Relaxed surfaces of YGdO2H2 (P4/nmm)

Miller indices refer to the conventional cell with roughly a = 7.6 Å, c = 5.4 Å. A slab's termination, or an adsorbate's site, needn't be the most stable one. Unless it was free, the lattice is the bulk crystal's, which may come from another functional.

A (201) slab (16 Gd, 32 H, 32 O and 16 Y atoms), relaxed in r2SCAN:
96
Lattice="7.5844 0 0 0 13.1132 0 0 0 26.5047" pbc="T T F"
H 5.688 9.822 7.554
H 5.688 3.204 7.677
H 0.131 6.556 7.73
H 3.661 6.556 7.73
O 0.057 0.002 7.935
O 3.734 0.003 7.936
O 1.896 9.888 7.92
O 1.896 3.216 8.105
Y 5.688 0.778 8.575
Y 1.896 1.038 8.57
Gd 0.038 10.928 8.595
Gd 3.754 10.928 8.595
Gd 0.045 4.341 8.664
Gd 3.748 4.341 8.664
Y 5.688 7.628 8.715
Y 1.896 7.888 8.78
O 5.688 5.494 9.311
H 1.896 5.589 9.296
H 4.11 2.226 9.43
H 7.268 2.226 9.43
O 3.943 8.7 9.43
O 7.433 8.7 9.43
O 5.688 11.853 9.527
H 1.896 11.964 9.541
H 5.688 1.064 10.801
O 1.896 1.163 10.811
O 0.134 4.357 10.897
O 3.659 4.357 10.897
H 0.199 10.909 10.921
H 3.593 10.91 10.921
H 5.688 7.499 11.022
O 1.896 7.586 11.038
Y 5.688 5.214 11.545
Gd 0.006 2.148 11.69
Gd 3.786 2.148 11.69
Y 1.896 5.465 11.713
Gd 0.003 8.733 11.711
Gd 3.789 8.733 11.711
Y 5.688 11.981 11.716
Y 1.896 12.224 11.834
H 1.896 9.923 12.375
O 5.688 9.856 12.392
O 5.688 3.175 12.545
H 3.959 6.502 12.463
H 7.418 6.502 12.463
O 3.898 13.095 12.468
O 7.479 13.095 12.468
H 1.896 3.18 12.619
H 5.688 5.5 13.885
H 0.167 2.177 14.042
H 3.626 2.177 14.042
O 1.896 5.505 13.96
O 0.106 8.698 14.037
O 3.686 8.698 14.037
O 1.896 11.936 14.113
H 5.688 11.87 14.13
Y 5.688 9.569 14.671
Y 5.688 3.215 14.792
Gd 3.798 6.531 14.814
Gd 7.578 6.531 14.814
Y 1.896 9.812 14.789
Gd 3.795 13.059 14.793
Gd 7.581 13.059 14.793
Y 1.896 3.466 14.959
O 5.688 1.094 15.466
H 1.896 1.18 15.483
O 3.926 4.322 15.608
O 7.451 4.322 15.608
H 3.991 10.883 15.584
H 7.386 10.883 15.584
O 5.688 7.517 15.694
H 1.896 7.616 15.704
H 5.689 9.829 16.963
O 1.896 9.94 16.978
H 0.317 6.454 17.075
H 3.475 6.454 17.074
O 0.151 13.093 17.075
O 3.641 13.093 17.075
H 5.688 3.091 17.208
O 1.896 3.186 17.194
Y 5.688 0.792 17.725
Y 1.896 1.051 17.79
Gd 3.837 4.339 17.841
Gd 7.54 4.339 17.841
Y 5.689 7.642 17.935
Y 1.896 7.902 17.929
Gd 3.83 10.864 17.91
Gd 7.547 10.865 17.91
O 5.688 5.463 18.399
O 3.85 8.677 18.569
O 7.527 8.677 18.569
O 5.688 11.905 18.585
H 3.923 2.123 18.775
H 7.453 2.123 18.775
H 1.896 5.476 18.828
H 1.896 11.97 18.951
